Relaxed structures: amorphous Hf77Mg23 oxynitride with 5% N

A learned potential made each cell by melting and quenching, and DFT then relaxed it at 0 K.

A cell of the glass, with its volume free (Hf29Mg8N4O60), relaxed in r2SCAN+rVV10:
101
Lattice="10.7606 0 0 0 10.7606 0 0 0 10.7606" pbc="T T T"
O 1.579 5.567 0.097
Mg 3.565 9.416 0.052
O 0.019 1.973 0.227
O 5.48 9.095 0.238
Hf 3.56 4.713 0.289
O 10.002 4.355 0.433
Mg 9.692 8.859 0.358
Mg 1.522 0.951 0.977
O 7.614 3.913 1.096
O 5.617 1.193 1.249
Hf 9.137 2.581 1.324
O 6.717 6.98 1.412
O 3.766 6.529 1.574
Mg 2.112 7.672 1.639
O 4.843 4.128 1.728
Hf 0.364 5.142 1.949
O 3.375 9.213 2.137
Hf 5.262 8.254 2.167
O 9.276 8.889 2.31
O 2.839 1.451 2.431
O 2.228 4.457 2.385
Hf 4.641 2.282 2.497
Hf 7.288 5.268 2.478
O 9.227 5.863 2.485
O 0.923 10.46 2.463
O 8.819 1.333 2.833
O 10.621 3.272 2.838
O 0.673 6.985 2.782
O 6.048 9.751 3.108
Mg 9.91 10.508 3.164
Hf 3.911 5.367 3.35
Hf 9.531 7.532 3.641
Hf 2.458 10.386 3.643
Mg 1.796 2.881 3.737
O 4.929 7.185 3.803
O 8.179 3.952 3.945
O 5.892 4.905 3.921
O 5.507 1.584 4.107
O 3.675 3.466 4.215
Hf 9.458 2.455 4.535
O 7.815 6.75 4.558
O 2.703 6.22 4.722
Hf 6.464 10.671 4.785
O 10.455 0.592 4.894
O 2.682 1.099 5.036
O 10.566 8.606 5.076
O 2.651 8.894 5.069
O 7.998 9.348 5.12
O 0.569 3.041 5.386
O 8.005 1.151 5.465
Hf 7.244 4.885 5.546
Hf 4.183 7.462 5.618
Hf 4.341 2.377 5.773
Hf 1.272 7.405 5.912
O 5.459 9.104 5.916
O 10.644 5.978 6.144
Hf 9.455 10.291 6.299
O 8.775 3.426 6.381
Hf 7.233 7.856 6.434
O 5.588 0.802 6.507
N 5.877 3.595 6.547
O 5.689 6.345 6.479
Mg 1.523 1.361 6.689
Hf 10.746 4.096 7.011
O 8.088 6.108 7.067
O 2.984 6.902 7.07
Hf 7.217 2.126 7.304
O 3.184 2.648 7.372
O 8.879 8.576 7.375
O 0.285 10.67 7.561
O 2.96 0.174 7.765
Hf 4.841 9.964 7.836
O 8.491 0.584 7.898
N 0.81 7.892 7.959
Hf 9.726 6.893 8.146
N 0.295 2.453 8.305
O 1.499 4.958 8.281
O 6.335 8.532 8.307
Hf 5.649 4.749 8.422
O 9.789 4.902 8.721
O 7.252 3.439 8.783
O 3.532 8.742 8.833
Hf 1.593 9.69 8.85
Hf 2.333 6.781 9.007
N 5.424 0.716 9.079
Hf 3.593 1.81 9.179
Hf 9.956 0.974 9.264
O 4.099 5.891 9.473
O 6.795 5.896 9.56
O 4.71 3.491 9.682
Hf 0.682 3.811 9.829
Mg 8.269 4.67 10.002
O 9.048 7.299 10.007
O 0.046 10.158 10.145
Hf 6.982 7.819 10.156
O 2.644 0.294 10.296
O 8.324 1.484 10.545
O 1.896 8.24 10.542
Hf 6.64 0.297 10.634
O 2.45 3.012 10.556
O 7.967 9.556 10.569

A cell of the glass, with its volume free (Hf27Mg9N2O60), relaxed in r2SCAN+rVV10:
98
Lattice="10.6026 0 0 0 10.6026 0 0 0 10.6026" pbc="T T T"
Mg 1.964 2.483 0.09
O 4.422 8.481 0.069
O 6.342 2.866 0.2
O 4.275 5.768 0.262
O 3.112 0.847 0.385
Mg 9.92 10.512 0.449
O 9.13 3.761 0.518
O 1.251 4.378 0.476
O 5.841 0.352 0.598
O 8.377 1.247 0.999
O 0.491 1.474 1.011
O 2.184 6.759 1.531
Mg 7.822 4.905 1.618
O 7.025 8.486 1.688
Hf 5.213 9.277 1.699
O 2.572 9.442 1.744
O 9.814 9.253 2.043
Hf 6.467 1.722 2.055
Hf 9.808 2.51 2.093
Hf 4.185 6.127 2.24
Mg 1.307 5.141 2.384
O 5.952 5.221 2.351
Hf 1.007 8.296 2.369
Mg 2.839 0.617 2.457
O 4.831 0.38 2.83
O 7.87 3.189 2.796
O 4.352 7.942 3.082
O 3.121 4.797 3.249
Hf 8.122 9.154 3.157
O 0.246 3.754 3.257
O 7.522 0.511 3.443
O 5.437 2.917 3.369
O 8.273 5.766 3.384
O 0.355 6.603 3.403
O 2.376 2.059 3.676
O 10.041 1.361 3.839
Hf 6.709 4.559 4.132
O 1.316 9.145 4.111
O 6.42 9.03 4.292
Hf 3.76 3.267 4.448
Mg 5.481 0.182 4.655
Hf 9.526 6.408 4.735
O 9.231 8.414 4.746
O 5.384 6.14 4.764
Hf 0.817 2.622 4.918
Hf 8.498 1.286 5.12
Hf 4.91 8.091 5.118
O 4.416 1.568 5.538
O 7.546 3.011 5.541
O 3.836 9.709 5.549
O 5.262 3.934 5.782
O 10.3 4.885 5.84
Hf 0.352 9.373 5.786
O 2.279 3.794 5.927
O 7.597 5.555 5.94
N 1.293 0.834 6.049
O 6.814 0.6 6.148
O 9.841 2.418 6.32
O 9.248 10.495 6.426
Mg 1.399 5.58 6.609
O 0.608 7.455 6.572
Hf 3.172 0.46 6.839
Hf 5.548 5.663 6.831
Hf 5.924 2.28 6.889
O 4.178 7.169 6.879
O 6.149 8.755 6.931
Hf 8.726 4.151 6.978
Hf 0.09 1.183 7.828
O 0.921 9.777 7.847
Hf 7.615 9.906 7.813
O 4.185 2.034 7.875
O 6.911 3.687 8.139
Mg 2.836 3.542 8.173
O 4.351 4.764 8.154
O 9.043 8.423 8.212
O 8.971 5.622 8.309
O 1.367 5.151 8.535
O 6.651 1.123 8.629
O 6.171 6.469 8.582
Hf 4.885 8.305 8.561
O 1.576 2.067 8.733
O 9.569 3.079 8.67
Hf 0.426 7.952 8.691
N 3.901 10.157 8.651
O 9.154 0.505 9.135
O 2.437 7.696 9.165
Hf 7.956 7.071 9.444
O 6.805 8.834 9.368
Hf 4.692 1.314 9.801
Hf 8.074 2.191 9.809
Hf 10.338 4.768 9.762
Hf 5.498 4.626 9.857
O 3.868 3.179 10.125
Mg 2.436 5.974 10.246
O 10.031 6.749 10.216
Hf 2.622 9.504 10.296
O 0.629 9.195 10.375
O 7.226 5.623 10.596

A cell of the glass, with its volume free (Hf29Mg8N4O60), relaxed in r2SCAN+rVV10:
101
Lattice="10.7289 0 0 0 10.7289 0 0 0 10.7289" pbc="T T T"
O 2.454 7.657 0.033
O 5.663 5.155 0.091
O 8.556 5.181 0.073
O 9.564 10.604 0.246
O 1.653 0.313 0.517
O 9.342 2.381 0.546
Hf 4.272 6.563 0.659
O 0.015 8.321 0.837
Mg 7.469 6.82 0.9
Hf 5.918 9.546 1.012
Hf 5.07 1.93 1.175
Hf 7.96 3.702 1.26
O 2.674 5.291 1.424
Hf 0.142 1.309 1.476
O 1.28 3.088 1.541
Hf 0.993 6.527 1.531
Hf 2.163 9.301 1.518
O 4.193 8.634 1.553
N 7.439 8.669 2.02
Hf 9.358 9.379 2.211
O 6.206 3.233 2.294
O 5.704 0.368 2.381
O 7.539 5.54 2.48
O 3.737 2.073 2.614
O 4.935 6.437 2.565
O 0.575 10.19 2.671
O 9.108 0.63 2.833
O 10.38 5.89 2.819
N 1.93 7.677 2.847
O 8.916 3.445 3.026
O 2.968 10.208 3.178
Hf 2.265 3.148 3.411
Hf 5.75 4.806 3.372
O 0.644 1.827 3.494
Mg 3.91 7.98 3.454
O 9.547 8.365 3.877
Hf 4.455 0.421 4.083
Hf 8.9 5.375 4.065
Mg 7.208 8.597 4.088
O 4.033 4.149 4.238
Mg 0.554 7.473 4.267
Hf 9.406 1.947 4.374
Hf 1.354 10.694 4.567
O 1.621 4.676 4.685
N 5.516 9.523 4.846
O 2.721 1.648 4.882
O 6.848 4.704 5.002
O 7.811 7.003 5.167
O 3.959 7.071 5.204
O 9.6 3.833 5.337
O 8.14 9.726 5.504
O 7.903 1.806 5.641
O 10.252 6.386 5.558
Hf 3.272 5.331 5.724
O 0.502 9.029 5.734
O 2.964 9.928 5.69
O 0.032 1.027 5.842
O 5.154 1.39 5.791
Hf 9.311 8.274 6.161
Hf 6.82 0.25 6.309
Hf 0.335 4.687 6.413
Hf 4.5 8.632 6.468
Hf 6.916 5.863 6.728
Hf 3.553 2.219 6.788
O 1.604 3.119 6.908
O 4.227 4.229 7.092
O 1.873 5.892 7.103
Mg 8.114 2.895 7.344
Mg 1.758 9.655 7.267
N 5.666 7.158 7.505
O 8.369 6.839 7.716
O 5.727 9.787 7.721
O 2.557 0.78 7.825
Hf 0.549 1.56 7.854
O 9.813 4.524 7.954
O 3.001 8.367 7.96
O 8.687 9.321 8.047
O 7.135 1.247 8.103
O 6.845 4.297 8.062
O 9.462 1.954 8.498
O 4.606 2.18 8.53
O 0.438 10.347 8.545
O 0.166 7.521 8.652
Hf 6.94 8.311 8.769
Hf 2.106 6.892 8.877
Mg 5.561 0.536 9.026
Hf 5.084 4.096 9.12
Hf 9.552 5.945 9.29
O 3.4 5.393 9.521
O 1.331 2.46 9.559
Hf 10.026 9.114 9.622
Mg 2.853 1.132 9.848
Hf 8.276 1.175 9.898
O 8.523 7.682 10.092
O 7.002 10.207 10.087
O 0.701 5.543 10.21
O 5.831 7.791 10.47
Hf 2.035 3.972 10.623
O 4.532 0.337 10.68
O 6.791 2.39 10.661
O 3.84 3.043 10.698

A cell of the glass, with its volume free (Hf27Mg9N2O60), relaxed in r2SCAN+rVV10:
98
Lattice="10.6199 0 0 0 10.6199 0 0 0 10.6199" pbc="T T T"
Hf 1.13 7.889 0.038
O 7.197 9.787 0.066
O 7.63 7.136 0.167
O 9.158 1.384 0.349
O 3.495 3.585 0.378
Hf 9.135 5.753 0.445
Mg 3.714 5.609 0.493
O 10.428 9.458 0.672
N 1.828 0.824 0.773
O 4.553 9.761 0.789
Mg 6.102 3.333 0.905
O 7.873 4.085 0.879
Hf 6.059 8.302 0.868
O 0.347 6.442 1.22
Hf 9.386 2.977 1.48
Hf 2.45 2.549 1.765
O 0.696 3.529 1.764
O 2.028 8.639 1.774
Hf 5.076 0.187 2.364
Hf 0.864 10.258 2.384
O 5.538 4.179 2.546
O 9.25 5.283 2.538
O 3.097 6.218 2.473
O 6.674 1.587 2.582
O 5.551 7.404 2.557
O 4.113 1.87 2.719
Hf 0.937 5.283 2.841
O 6.688 9.618 2.835
O 9.688 9.971 3.176
O 9.268 2.079 3.3
O 2.515 3.97 3.53
O 1.336 1.343 3.555
Hf 4.898 5.708 3.56
Hf 2.71 7.992 3.622
O 3.909 9.802 3.6
Hf 8.071 0.407 3.782
Hf 5.552 2.663 4.117
O 0.906 6.886 4.109
O 10.544 4.247 4.336
O 1.393 9.373 4.325
O 6.892 6.266 4.36
Hf 6.361 8.247 4.368
Hf 8.512 4.946 4.457
Mg 10.096 8.479 4.665
Mg 2.662 0.369 4.821
O 7.288 3.436 4.872
O 4.307 7.4 4.851
O 8.139 9 4.937
Hf 10.58 2.12 5.038
O 6.405 1.019 5.082
O 4.871 4.394 5.062
O 3.899 1.886 5.382
Hf 3.002 3.752 5.467
O 8.959 0.94 5.616
Mg 0.536 5.46 5.768
O 9.288 6.228 5.774
O 2.465 5.591 5.947
O 5.881 9.13 6.122
O 1.23 3.185 6.218
O 1.065 0.705 6.285
O 9.266 3.453 6.404
O 3.304 9.954 6.421
Mg 5.056 0.583 6.619
Hf 7.594 2.209 6.619
O 10.237 8.533 6.738
Mg 7.816 9.492 6.898
Hf 4.33 8.259 7.015
Hf 1.356 9.489 7.108
O 5.734 2.722 7.315
O 2.341 7.715 7.26
Mg 1.968 2.032 7.614
O 6.911 0.436 7.694
Hf 9.366 6.9 7.706
O 0.412 5.46 7.797
O 4.715 6.382 7.832
O 3.141 3.845 7.881
Hf 2.559 5.808 7.97
O 7.572 7.768 8.011
Hf 9.875 3.71 8.415
O 3.54 1.288 8.576
O 8.264 2.504 8.577
O 8.348 5.366 8.738
O 4.552 9.217 8.742
O 0.471 2.135 8.816
O 9.223 10.289 8.919
Hf 4.694 2.994 8.952
Hf 6.377 6.253 9.066
N 1.577 9.637 9.172
Hf 7.533 0.836 9.58
O 10.041 7.346 9.63
O 5.717 4.514 9.782
Hf 3.39 10.393 9.823
O 2.399 6.489 9.898
Hf 0.178 0.486 9.967
Mg 8.801 8.808 10.184
O 5.804 1.764 10.27
O 10.106 4.183 10.351
O 5.075 6.962 10.47

A cell of the glass, with its volume free (Hf29Mg8N4O60), relaxed in r2SCAN+rVV10:
101
Lattice="10.6835 0 0 0 10.6835 0 0 0 10.6835" pbc="T T T"
Hf 7.837 8.731 0.045
Hf 0.343 4.563 0.245
Hf 0.584 9.676 0.315
O 6.816 4.724 0.365
O 8.233 0.594 0.623
O 6.209 9.96 0.632
O 5.883 1.884 0.71
O 1.835 5.904 0.828
Mg 9.674 1.879 1.145
O 6.119 7.34 1.232
O 3.293 8.249 1.153
O 4.151 3.729 1.296
O 2.62 0.977 1.647
O 9.608 5.222 1.593
Mg 5.133 5.561 1.55
Hf 7.878 6.176 1.601
N 0.849 3.086 1.657
O 8.594 8.118 1.874
Hf 5.064 8.902 1.87
O 10.677 0.184 2.015
O 0.579 8.392 1.985
Hf 6.993 0.88 2.249
Hf 4.263 1.916 2.34
Mg 2.601 4.396 2.388
Hf 2.107 7.147 2.512
O 8.422 2.394 2.725
O 3.831 6.043 2.927
O 6.64 5.321 2.972
N 5.027 10.67 3.021
Mg 10.422 4.312 3.162
Hf 9.82 9.299 3.182
Hf 1.261 1.371 3.252
O 5.927 2.396 3.399
O 7.929 10.128 3.374
O 3.023 2.913 3.596
O 1.3 5.677 3.697
O 5.514 8.271 3.8
Hf 7.374 3.651 3.971
O 2.608 8.288 4.138
O 2.606 0.387 4.333
O 10.528 0.158 4.449
O 0.241 2.777 4.444
O 8.969 4.895 4.37
Mg 5.381 6.346 4.485
O 9.275 8.033 4.633
Hf 3.992 9.78 4.75
Hf 7.205 8.852 4.884
Mg 4.089 3.383 5.213
O 5.822 4.527 5.338
Hf 2.163 6.826 5.567
O 7.092 7.018 5.601
O 7.824 2.416 5.718
Hf 9.625 1.261 5.796
Hf 1.18 3.852 5.912
O 2.991 4.995 5.925
Hf 8.992 6.247 5.866
O 5.729 9.772 5.957
O 4.165 7.172 6.088
O 8.23 10.354 6.11
O 5.245 2.137 6.281
O 2.596 2.552 6.301
N 0.398 5.789 6.349
Mg 6.596 0.792 6.467
O 10.455 2.773 6.922
O 1.493 8.264 6.858
O 3.429 10.342 7.015
Hf 6.506 3.729 7.061
O 10.61 0.047 7.338
O 8.346 4.777 7.255
O 9.351 7.688 7.412
Hf 3.767 1.755 7.721
Hf 4.303 5.932 7.716
Mg 5.202 9.371 7.897
O 4.497 3.819 7.994
Hf 8.969 9.594 8.005
Hf 1.767 9.949 8.035
Hf 0.425 6.856 8.143
O 5.525 0.615 8.327
O 6.246 5.47 8.277
O 8.533 1.063 8.436
O 1.799 1.327 8.39
O 2.372 6.045 8.427
Hf 10.357 2.082 8.79
O 4.344 7.846 8.756
O 7.135 9.421 8.867
O 6.82 2.974 9.023
Hf 8.105 4.984 9.343
O 10.128 5.636 9.366
O 1.184 3.381 9.54
O 1.366 8.198 9.492
Hf 6.899 0.983 9.757
O 3.866 2.164 9.759
N 9.651 9.22 9.892
O 9.313 3.321 10.114
Hf 5.156 3.732 10.124
Hf 3.051 7.141 10.095
O 2.275 10.336 10.057
O 4.31 5.579 10.197
O 8.036 6.793 10.265
O 0.142 0.974 10.391
Hf 2.073 1.773 10.527

A cell of the glass, with its volume free (Hf29Mg9N4O61), relaxed in r2SCAN+rVV10:
103
Lattice="10.8002 0 0 0 10.8002 0 0 0 10.8002" pbc="T T T"
O 3.591 3.325 0.315
N 7.387 8.352 0.298
Hf 9.539 4.69 0.625
Hf 2.003 9.422 0.613
O 1.409 0.541 0.732
Mg 10.419 1.884 0.805
O 3.937 8.503 0.87
Hf 9.08 9.537 0.913
O 2.842 5.612 1.017
Hf 7.031 6.428 0.978
O 0.109 8.756 1.022
O 0.539 3.681 1.312
Hf 6.771 2.613 1.546
O 8.732 3.039 1.514
O 6.108 4.614 1.501
Hf 6.024 9.462 1.614
O 9.778 0.398 1.87
O 8.792 6.121 1.912
O 6.542 0.657 2.085
Hf 4.198 4.277 2.096
O 5.983 7.412 2.432
O 7.899 9.337 2.555
O 2.262 9.692 2.652
N 4.88 2.559 2.802
Hf 0.502 10.719 3.056
Mg 9.955 6.963 3.211
Mg 0.673 3.587 3.309
O 5.133 9.759 3.486
O 2.619 4.321 3.554
O 1.339 1.687 3.658
O 10.3 8.946 3.688
O 10.465 5.167 3.78
Hf 5.578 1.01 3.967
O 5 5.257 4.073
Mg 3.185 2.47 4.208
Hf 6.105 7.077 4.364
O 1.907 7.614 4.443
Hf 3.334 9.398 4.389
Mg 8.521 9.88 4.357
O 3.665 0.59 4.654
O 9.883 0.62 4.716
O 7.414 3.047 4.787
Hf 2.995 5.935 4.763
O 4.313 7.605 4.949
O 1.404 10.155 5.11
O 7.144 0.395 5.178
O 10.554 2.998 5.308
O 9.693 7.025 5.328
O 7.188 8.487 5.361
Hf 0.367 8.435 5.498
O 4.965 2.411 5.557
O 7.188 5.858 5.614
Hf 5.965 4.117 5.702
Hf 10.149 4.957 5.712
Hf 0.916 1.275 5.798
Hf 8.645 1.875 5.846
O 1.37 5.332 5.953
O 2.38 2.663 6.104
O 3.963 5.305 6.447
Mg 6.203 9.884 6.359
O 9.555 9.376 6.465
O 4.2 9.738 6.569
Mg 3.885 1.134 6.697
Hf 8.346 7.651 6.892
O 8.882 3.695 6.994
O 1.293 7.963 7.323
O 2.172 0.351 7.429
O 10.441 1.315 7.375
Hf 2.448 4.259 7.369
O 9.521 6.026 7.602
O 8 1.083 7.683
N 5.982 4.169 7.899
Hf 2.829 9.192 8.043
O 7.229 9.443 7.985
Mg 5.01 6.023 8.057
O 6.923 6.819 8.083
O 5.066 1.364 8.31
Hf 9.469 10.374 8.29
Mg 10.251 3.027 8.396
O 0.82 4.652 8.436
Hf 7.895 4.815 8.473
O 4.325 7.894 8.62
O 2.781 2.731 8.76
O 9.51 8.25 8.787
Hf 0.191 6.924 8.904
O 3.37 5.204 9.101
O 0.419 10.279 9.199
Hf 6.747 0.769 9.307
Hf 4.817 3.114 9.331
Hf 1.746 0.957 9.404
Hf 6.273 8.354 9.411
O 9.013 3.639 9.686
O 1.902 7.871 9.811
O 3.052 10.24 9.753
O 0.536 2.471 9.94
O 8.603 0.014 10.129
O 8.176 5.775 10.253
O 5.543 6.487 10.295
N 6.373 2.401 10.41
O 5.762 10.143 10.352
Hf 1.779 4.149 10.486
Hf 3.582 6.897 10.518
O 0.292 5.772 10.566
